Relaxed crystal structures

SbTeI (Pnma), relaxed in HSE06+D3:
{"group": "Pnma", "cell": {"a": 8.811, "b": 4.191, "c": 10.616}, "sites": [["Sb", "4c", 0.1237, 0.25, 0.1356], ["Te", "4c", 0.3204, 0.25, 0.4488], ["I", "4c", 0.0189, 0.25, 0.6733]]}

NaCdSb (Pnma), relaxed in HSE06+D3:
{"group": "Pnma", "cell": {"a": 7.686, "b": 4.639, "c": 8.416}, "sites": [["Na", "4c", 0.0163, 0.25, 0.6795], ["Cd", "4c", 0.1503, 0.25, 0.0725], ["Sb", "4c", 0.7708, 0.25, 0.1097]]}

NaCdAs (Pnma), relaxed in HSE06+D3:
{"group": "Pnma", "cell": {"a": 7.306, "b": 4.375, "c": 7.966}, "sites": [["Na", "4c", 0.0181, 0.25, 0.674], ["Cd", "4c", 0.151, 0.25, 0.0722], ["As", "4c", 0.7737, 0.25, 0.1116]]}

NaZnAs (Pnma), relaxed in HSE06+D3:
{"group": "Pnma", "cell": {"a": 7.135, "b": 4.173, "c": 7.338}, "sites": [["Na", "4c", 0.0075, 0.25, 0.6765], ["Zn", "4c", 0.1525, 0.25, 0.0772], ["As", "4c", 0.7893, 0.25, 0.1059]]}

NaZnSb (Pnma), relaxed in HSE06+D3:
{"group": "Pnma", "cell": {"a": 7.557, "b": 4.473, "c": 7.793}, "sites": [["Na", "4c", 0.0026, 0.25, 0.6846], ["Zn", "4c", 0.1553, 0.25, 0.0825], ["Sb", "4c", 0.7871, 0.25, 0.0993]]}

LiZnAs (Pnma), relaxed in HSE06+D3:
{"group": "Pnma", "cell": {"a": 6.599, "b": 3.973, "c": 7.297}, "sites": [["Li", "4c", 0.0243, 0.25, 0.6695], ["Zn", "4c", 0.1443, 0.25, 0.0679], ["As", "4c", 0.7574, 0.25, 0.1119]]}

KZnAs (Pnma), relaxed in HSE06+D3:
{"group": "Pnma", "cell": {"a": 7.874, "b": 4.439, "c": 7.18}, "sites": [["K", "4c", -0.0052, 0.25, 0.658], ["Zn", "4c", 0.1512, 0.25, 0.0816], ["As", "4c", 0.8208, 0.25, 0.1075]]}

KCdSb (Pnma), relaxed in HSE06+D3:
{"group": "Pnma", "cell": {"a": 8.4, "b": 4.906, "c": 8.238}, "sites": [["K", "4c", -0.0007, 0.25, 0.6763], ["Cd", "4c", 0.1583, 0.25, 0.0827], ["Sb", "4c", 0.8077, 0.25, 0.1026]]}

KZnSb (Pnma), relaxed in HSE06+D3:
{"group": "Pnma", "cell": {"a": 8.291, "b": 4.717, "c": 7.628}, "sites": [["K", "4c", -0.0102, 0.25, 0.6651], ["Zn", "4c", 0.1556, 0.25, 0.085], ["Sb", "4c", 0.8192, 0.25, 0.1037]]}

KZnSb (P4/nmm), relaxed in HSE06+D3:
{"group": "P4/nmm", "origin": 2, "cell": {"a": 4.512, "c": 7.881}, "sites": [["Zn", "2a", 0.75, 0.25, 0], ["K", "2c", 0.25, 0.25, 0.6532], ["Sb", "2c", 0.25, 0.25, 0.1997]]}

RbCdSb (Pnma), relaxed in HSE06+D3:
{"group": "Pnma", "cell": {"a": 8.778, "b": 5.007, "c": 8.091}, "sites": [["Rb", "4c", -0.0046, 0.25, 0.663], ["Cd", "4c", 0.1563, 0.25, 0.0835], ["Sb", "4c", 0.8201, 0.25, 0.1048]]}

MgCuAs (Pnma), relaxed in HSE06+D3:
{"group": "Pnma", "cell": {"a": 6.586, "b": 3.883, "c": 7.22}, "sites": [["Mg", "4c", 0.0338, 0.25, 0.6836], ["Cu", "4c", 0.1221, 0.25, 0.0588], ["As", "4c", 0.7473, 0.25, 0.1223]]}
